Relaxed structures from a DFT study of HexSH adsorbed on amorphous SiO2 with 4.1 OH per nm²

They can include metastable forms and reference structures, such as a clean host or a free molecule. Learned potentials proposed many of the starting structures, and made any amorphous part.

A slab (C6H26O60SSi29), relaxed in r2SCAN+rVV10 with the first 34 atoms held:
122
Lattice="12.0481 0 0 -0.1842 12.0409 0 0 0 35" pbc="T T F"
H 6.495 8.504 5
H 1.397 2.37 5.221
H 5.891 4.253 5.189
H 11.44 11.547 5.236
O 0.269 11.591 5.618
O 0.771 2.226 5.933
O 8.161 3.645 6.092
H 10.633 4.226 6.212
Si 6.606 3.958 6.436
Si 6.571 8.685 6.449
Si 0.771 0.764 6.654
O 7.192 10.182 6.744
H 2.94 4.14 6.884
Si 9.444 3.98 7.027
O 5.941 2.668 7.147
O 7.549 7.546 7.092
O 5.076 8.57 7.086
O 2.237 0.405 7.21
O 6.488 5.182 7.481
O 9.145 0.083 7.704
O 11.695 0.874 7.784
O 9.067 5.368 7.81
O 3.884 10.753 7.875
O 9.703 2.679 7.951
Si 7.654 6.183 7.968
Si 7.948 10.878 8
Si 3.326 0.06 8.346
Si 10.2 1.178 8.301
Si 4.285 9.267 8.312
O 8.806 9.659 8.647
O 2.967 8.441 8.835
O 6.863 11.426 9.101
O 5.329 9.28 9.562
O 2.308 11.819 9.685
Si 3.02 4.295 8.328
O 3.033 5.892 8.449
O 4.473 1.162 8.661
Si 5.368 2.512 8.669
O 4.386 3.743 8.991
O 1.808 3.596 9.15
O 7.325 6.42 9.537
Si 2.854 7.016 9.564
O 6.536 2.619 9.804
O 10.36 1.103 9.903
Si 9.198 9.473 10.213
O 1.405 6.765 10.253
O 10.683 10.008 10.483
O 11.736 3.288 10.561
O 4.132 7.029 10.578
Si 1.305 3.319 10.668
O 9.005 7.962 10.716
Si 7.109 11.491 10.705
O 9.046 3.181 10.785
Si 10.46 2.37 10.918
Si 4.963 8.399 10.911
O 7.974 0.86 11.033
Si 7.612 2.433 11.007
Si 7.663 7.078 10.968
Si 2.016 0.285 11.142
O 8.175 10.356 11.103
O 1.948 1.918 11.216
O 0.347 11.775 11.393
O 6.407 7.985 11.495
O 1.724 4.576 11.637
Si 1.198 6.124 11.736
O 5.869 11.33 11.731
O 3.977 9.264 11.848
Si 11.416 10.573 11.807
O 7.965 6.042 12.164
O 2.793 11.647 12.261
O 10.733 1.825 12.408
O 11.751 6.12 12.366
O 0.187 9.304 12.374
O 7.115 2.754 12.514
O 1.979 7.221 12.661
Si 3.376 10.29 12.948
O 10.335 11.221 12.853
Si 1.174 8.465 13.355
H 8.003 10.378 13.444
Si 5.955 11.276 13.383
Si 10.283 0.691 13.457
H 3.953 5.354 13.472
H 3.189 3.05 13.596
Si 8.3 6.424 13.722
O 8.735 0.952 13.811
O 9.758 7.151 13.755
Si 7.368 1.857 13.873
Si 11.253 6.57 13.87
O 2.26 9.541 13.858
O 7.138 10.261 13.857
O 4.574 10.675 13.943
O 6.218 0.728 13.961
H 7.062 8.285 14.144
H 4.721 3.192 14.449
C 3.557 5.002 14.43
H 2.496 5.281 14.44
O 7.173 7.353 14.383
O 0.201 7.741 14.434
C 3.665 3.484 14.481
H 4.415 7.601 14.514
O 8.425 5.058 14.6
O 11.238 0.894 14.75
H 9.331 4.901 14.922
O 11.181 5.3 14.873
H 0.805 2.301 15.119
H 7.576 3.696 15.066
H -0.07 4.796 15.14
O 7.273 2.771 15.176
H 5.337 5.51 15.54
C 4.058 7.243 15.487
H 2.982 7.45 15.518
H 11.036 0.447 15.573
C 4.264 5.736 15.563
H 3.203 1.769 15.722
C 3.076 2.851 15.731
S 1.293 3.17 16.02
H 3.894 5.385 16.533
H 4.592 9.081 16.508
H 3.565 3.222 16.631
H 5.827 7.82 16.588
C 4.752 8.006 16.605
H 4.372 7.697 17.582

A slab (C6H26O60SSi29), relaxed in r2SCAN+rVV10 with the first 34 atoms held:
122
Lattice="12.0481 0 0 -0.1842 12.0409 0 0 0 35" pbc="T T F"
H 6.495 8.504 5
H 1.397 2.37 5.221
H 5.891 4.253 5.189
H 11.44 11.547 5.236
O 0.269 11.591 5.618
O 0.771 2.226 5.933
O 8.161 3.645 6.092
H 10.633 4.226 6.212
Si 6.606 3.958 6.436
Si 6.571 8.685 6.449
Si 0.771 0.764 6.654
O 7.192 10.182 6.744
H 2.94 4.14 6.884
Si 9.444 3.98 7.027
O 5.941 2.668 7.147
O 7.549 7.546 7.092
O 5.076 8.57 7.086
O 2.237 0.405 7.21
O 6.488 5.182 7.481
O 9.145 0.083 7.704
O 11.695 0.874 7.784
O 9.067 5.368 7.81
O 3.884 10.753 7.875
O 9.703 2.679 7.951
Si 7.654 6.183 7.968
Si 7.948 10.878 8
Si 3.326 0.06 8.346
Si 10.2 1.178 8.301
Si 4.285 9.267 8.312
O 8.806 9.659 8.647
O 2.967 8.441 8.835
O 6.863 11.426 9.101
O 5.329 9.28 9.562
O 2.308 11.819 9.685
Si 3.019 4.293 8.326
O 3.025 5.889 8.456
O 4.473 1.163 8.663
Si 5.37 2.514 8.67
O 4.382 3.741 8.993
O 1.802 3.586 9.138
O 7.322 6.419 9.536
Si 2.851 7.018 9.566
O 6.537 2.632 9.804
O 10.363 1.098 9.904
Si 9.199 9.472 10.212
O 1.402 6.772 10.256
O 10.689 9.998 10.475
O 11.733 3.275 10.57
O 4.129 7.03 10.58
Si 1.3 3.316 10.653
O 9.004 7.958 10.713
Si 7.112 11.488 10.707
O 9.054 3.173 10.802
Si 10.461 2.35 10.937
Si 4.961 8.401 10.911
O 7.973 0.862 11.011
Si 7.614 2.431 11.007
Si 7.659 7.081 10.967
Si 2.014 0.282 11.14
O 8.179 10.355 11.1
O 1.95 1.921 11.223
O 0.345 11.776 11.385
O 6.404 7.989 11.493
O 1.718 4.574 11.624
Si 1.191 6.124 11.733
O 5.877 11.332 11.742
O 3.971 9.268 11.844
Si 11.422 10.565 11.798
O 7.95 6.045 12.167
O 0.214 9.299 12.344
O 2.787 11.65 12.268
O 10.748 1.809 12.429
O 11.74 6.116 12.359
O 7.114 2.743 12.514
O 1.976 7.202 12.674
O 10.35 11.203 12.847
Si 3.374 10.288 12.949
H 3.855 3.122 13.245
H 4.324 5.45 13.414
Si 1.175 8.463 13.351
Si 5.955 11.28 13.395
Si 10.295 0.66 13.486
H 1.401 2.754 13.55
H 8.027 10.458 13.614
O 8.72 0.89 13.749
Si 8.275 6.448 13.723
O 9.738 7.171 13.745
Si 7.391 1.834 13.863
Si 11.229 6.588 13.852
O 2.266 9.53 13.861
O 7.124 10.259 13.886
O 4.57 10.676 13.943
O 6.209 0.734 13.973
H 7.064 8.325 14.145
H 2.766 5.252 14.179
C 4.014 3.504 14.259
C 3.829 5.015 14.289
O 7.15 7.386 14.371
O 0.183 7.75 14.419
H 5.046 3.261 14.528
O 8.395 5.092 14.617
H 4.417 7.623 14.611
O 11.088 0.759 14.874
S 1.337 2.919 14.882
H 9.302 4.931 14.934
O 11.153 5.317 14.86
H 11.906 1.273 14.974
H 7.621 3.683 15.047
H 11.929 4.743 14.979
H 3.354 1.656 15.173
C 3.129 2.722 15.215
O 7.356 2.748 15.169
C 4.36 5.696 15.544
H 5.443 5.545 15.613
C 4.056 7.189 15.55
H 2.969 7.328 15.559
H 3.248 3.05 16.249
H 3.926 5.241 16.443
H 5.764 7.823 16.711
C 4.678 7.928 16.725
H 4.44 8.993 16.693
H 4.313 7.531 17.676
